Relaxed structures from a DFT study of the reaction SiHCl(g) → SiHCl* (addition to dangling bonds; the Si atom bridges the two sites) at neighbouring atoms of two dimers in one row (bare Ge and bare Ge) on clean Si(001)-2×1

They can include metastable forms and reference structures, such as a clean host or a free molecule. Learned potentials proposed many of the starting structures, and made any amorphous part.

A slab (ClGe2H35Si111), relaxed in r2SCAN+rVV10 with the first 64 atoms held:
149
Lattice="15.3748 0 0 0 15.3748 0 0 0 27.5" pbc="T T F"
H 1.922 0.789 6
H 5.766 0.789 6
H 9.609 0.789 6
H 13.453 0.789 6
H 1.922 3.055 6
H 5.766 3.055 6
H 9.609 3.055 6
H 13.453 3.055 6
H 1.922 4.633 6
H 5.766 4.633 6
H 9.609 4.633 6
H 13.453 4.633 6
H 1.922 6.899 6
H 5.766 6.899 6
H 9.609 6.899 6
H 13.453 6.899 6
H 1.922 8.476 6
H 5.766 8.476 6
H 9.609 8.476 6
H 13.453 8.476 6
H 1.922 10.742 6
H 5.766 10.742 6
H 9.609 10.742 6
H 13.453 10.742 6
H 1.922 12.32 6
H 5.766 12.32 6
H 9.609 12.32 6
H 13.453 12.32 6
H 1.922 14.586 6
H 5.766 14.586 6
H 9.609 14.586 6
H 13.453 14.586 6
Si 1.922 1.922 6.968
Si 5.766 1.922 6.968
Si 9.609 1.922 6.968
Si 13.453 1.922 6.968
Si 1.922 5.766 6.968
Si 5.766 5.766 6.968
Si 9.609 5.766 6.968
Si 13.453 5.766 6.968
Si 1.922 9.609 6.968
Si 5.766 9.609 6.968
Si 9.609 9.609 6.968
Si 13.453 9.609 6.968
Si 1.922 13.453 6.968
Si 5.766 13.453 6.968
Si 9.609 13.453 6.968
Si 13.453 13.453 6.968
Si 0 1.922 8.327
Si 3.844 1.922 8.327
Si 7.687 1.922 8.327
Si 11.531 1.922 8.327
Si 0 5.766 8.327
Si 3.844 5.766 8.327
Si 7.687 5.766 8.327
Si 11.531 5.766 8.327
Si 0 9.609 8.327
Si 3.844 9.609 8.327
Si 7.687 9.609 8.327
Si 11.531 9.609 8.327
Si 0 13.453 8.327
Si 3.844 13.453 8.327
Si 7.687 13.453 8.327
Si 11.531 13.453 8.327
Si 15.345 0 9.691
Si 3.865 3.846 9.692
Si 7.631 3.848 9.695
Si 11.531 3.85 9.7
Si 15.309 3.843 9.683
Si 3.899 7.679 9.67
Si 7.668 7.684 9.676
Si 11.603 7.676 9.67
Si 15.362 7.684 9.682
Si 3.858 11.538 9.676
Si 7.637 11.532 9.678
Si 11.571 11.544 9.668
Si 15.321 11.535 9.677
Si 3.904 15.373 9.685
Si 7.671 15.373 9.694
Si 11.569 15.368 9.703
Si 1.945 0.001 10.94
Si 1.889 3.842 10.941
Si 1.955 7.684 10.94
Si 9.647 7.665 10.912
Si 1.896 11.532 10.94
Si 9.61 11.559 10.911
Si 9.569 3.87 10.991
Si 9.615 15.354 10.994
Si 5.792 -0.001 11.148
Si 13.42 3.839 11.142
Si 5.778 7.666 11.115
Si 13.485 7.681 11.132
Si 5.737 11.544 11.117
Si 13.442 11.544 11.13
Si 5.745 3.851 11.159
Si 13.464 15.371 11.156
Si 9.71 9.612 12.143
Si 1.918 1.921 12.269
Si 9.594 1.927 12.295
Si 1.917 5.764 12.269
Si 9.549 5.808 12.326
Si 1.943 9.608 12.265
Si 9.594 13.416 12.329
Si 1.912 13.454 12.266
Si 13.455 5.762 12.546
Si 5.746 9.605 12.468
Si 13.494 9.613 12.514
Si 5.76 1.92 12.559
Si 13.441 1.924 12.564
Si 5.77 5.776 12.579
Si 5.752 13.446 12.558
Si 13.431 13.449 12.57
Si 7.857 9.6 13.49
Si 11.457 9.615 13.712
Si 3.731 1.815 13.808
Si 11.412 1.823 13.83
Si 0.103 2.026 13.805
Si 7.779 2.025 13.826
Si 0.105 5.653 13.81
Si 11.418 5.819 13.792
Si 3.73 5.876 13.803
Si 3.763 9.501 13.798
Si 0.125 9.714 13.79
Si 0.098 13.34 13.804
Si 11.392 13.488 13.833
Si 3.724 13.565 13.801
Si 7.774 5.74 13.895
Si 7.749 13.368 13.87
Si 2.855 3.846 14.545
Si 0.999 7.684 14.533
Si 2.864 11.526 14.531
Si 0.987 15.369 14.539
Si 8.685 0.012 14.583
Si 10.48 3.83 14.568
Ge 8.37 7.831 15.029
Si 10.811 7.755 14.989
Ge 8.434 11.342 15.043
Si 10.872 11.495 14.983
Si 10.902 15.353 15.235
Si 3.21 0 15.268
Si 0.629 3.838 15.266
Si 8.268 3.855 15.261
Si 3.224 7.691 15.261
Si 0.64 11.524 15.256
H 6.071 9.627 16.325
H 11.384 7.774 16.366
H 11.407 11.428 16.374
Si 7.553 9.599 16.498
Cl 7.937 9.597 18.524

A slab (ClGe2H33Si111), relaxed in r2SCAN+rVV10 with the first 64 atoms held:
147
Lattice="15.3748 0 0 0 15.3748 0 0 0 27.5" pbc="T T F"
H 1.922 0.789 6
H 5.766 0.789 6
H 9.609 0.789 6
H 13.453 0.789 6
H 1.922 3.055 6
H 5.766 3.055 6
H 9.609 3.055 6
H 13.453 3.055 6
H 1.922 4.633 6
H 5.766 4.633 6
H 9.609 4.633 6
H 13.453 4.633 6
H 1.922 6.899 6
H 5.766 6.899 6
H 9.609 6.899 6
H 13.453 6.899 6
H 1.922 8.476 6
H 5.766 8.476 6
H 9.609 8.476 6
H 13.453 8.476 6
H 1.922 10.742 6
H 5.766 10.742 6
H 9.609 10.742 6
H 13.453 10.742 6
H 1.922 12.32 6
H 5.766 12.32 6
H 9.609 12.32 6
H 13.453 12.32 6
H 1.922 14.586 6
H 5.766 14.586 6
H 9.609 14.586 6
H 13.453 14.586 6
Si 1.922 1.922 6.968
Si 5.766 1.922 6.968
Si 9.609 1.922 6.968
Si 13.453 1.922 6.968
Si 1.922 5.766 6.968
Si 5.766 5.766 6.968
Si 9.609 5.766 6.968
Si 13.453 5.766 6.968
Si 1.922 9.609 6.968
Si 5.766 9.609 6.968
Si 9.609 9.609 6.968
Si 13.453 9.609 6.968
Si 1.922 13.453 6.968
Si 5.766 13.453 6.968
Si 9.609 13.453 6.968
Si 13.453 13.453 6.968
Si 0 1.922 8.327
Si 3.844 1.922 8.327
Si 7.687 1.922 8.327
Si 11.531 1.922 8.327
Si 0 5.766 8.327
Si 3.844 5.766 8.327
Si 7.687 5.766 8.327
Si 11.531 5.766 8.327
Si 0 9.609 8.327
Si 3.844 9.609 8.327
Si 7.687 9.609 8.327
Si 11.531 9.609 8.327
Si 0 13.453 8.327
Si 3.844 13.453 8.327
Si 7.687 13.453 8.327
Si 11.531 13.453 8.327
Si 3.903 -0.001 9.685
Si 15.346 0 9.689
Si 3.865 3.846 9.692
Si 7.628 3.848 9.693
Si 15.309 3.843 9.68
Si 11.529 3.85 9.699
Si 3.901 7.679 9.669
Si 7.673 7.684 9.68
Si 11.602 7.676 9.672
Si 15.364 7.685 9.681
Si 3.859 11.538 9.675
Si 7.64 11.532 9.681
Si 11.57 11.543 9.67
Si 15.322 11.535 9.676
Si 7.668 15.372 9.693
Si 11.567 15.367 9.704
Si 1.945 0.001 10.939
Si 1.888 3.842 10.94
Si 1.956 7.685 10.939
Si 9.651 7.659 10.924
Si 1.898 11.532 10.939
Si 9.614 11.554 10.921
Si 9.566 3.87 10.988
Si 9.611 15.352 10.995
Si 5.791 0.002 11.148
Si 13.421 3.839 11.137
Si 5.779 7.664 11.116
Si 13.487 7.682 11.129
Si 5.736 11.546 11.116
Si 13.443 11.546 11.128
Si 5.744 3.851 11.158
Si 13.465 15.373 11.152
Si 9.708 9.607 12.158
Si 1.914 1.922 12.269
Si 9.588 1.926 12.288
Si 1.917 5.764 12.266
Si 9.549 5.801 12.338
Si 1.946 9.608 12.264
Si 9.59 13.413 12.336
Si 1.914 13.454 12.265
Si 13.463 5.762 12.539
Si 5.74 9.605 12.463
Si 13.505 9.614 12.508
Si 5.76 1.923 12.56
Si 13.442 1.925 12.557
Si 5.771 5.774 12.581
Si 5.751 13.449 12.557
Si 13.439 13.452 12.565
Si 7.843 9.597 13.49
Si 11.483 9.616 13.72
Si 3.729 1.816 13.805
Si 11.409 1.833 13.812
Si 0.098 2.026 13.805
Si 7.779 2.036 13.827
Si 0.107 5.655 13.807
Si 11.438 5.817 13.795
Si 3.73 5.873 13.802
Si 3.764 9.502 13.798
Si 0.131 9.717 13.79
Si 0.102 13.342 13.803
Si 11.406 13.51 13.827
Si 3.725 13.566 13.801
Si 7.771 5.732 13.902
Si 7.744 13.373 13.873
Si 2.846 3.846 14.542
Si 0.998 7.685 14.532
Si 2.865 11.528 14.531
Si 0.988 15.372 14.537
Si 8.679 0.019 14.578
Si 10.49 3.84 14.565
Si 10.799 7.75 14.949
Si 10.855 11.51 14.922
Ge 8.36 7.827 15.028
Ge 8.427 11.343 15.042
Si 10.898 15.371 15.222
Si 3.211 0.002 15.266
Si 0.622 3.84 15.265
Si 8.28 3.855 15.276
Si 3.223 7.691 15.257
Si 0.641 11.526 15.256
H 6.077 9.632 16.325
Si 7.559 9.598 16.501
Cl 7.942 9.597 18.526
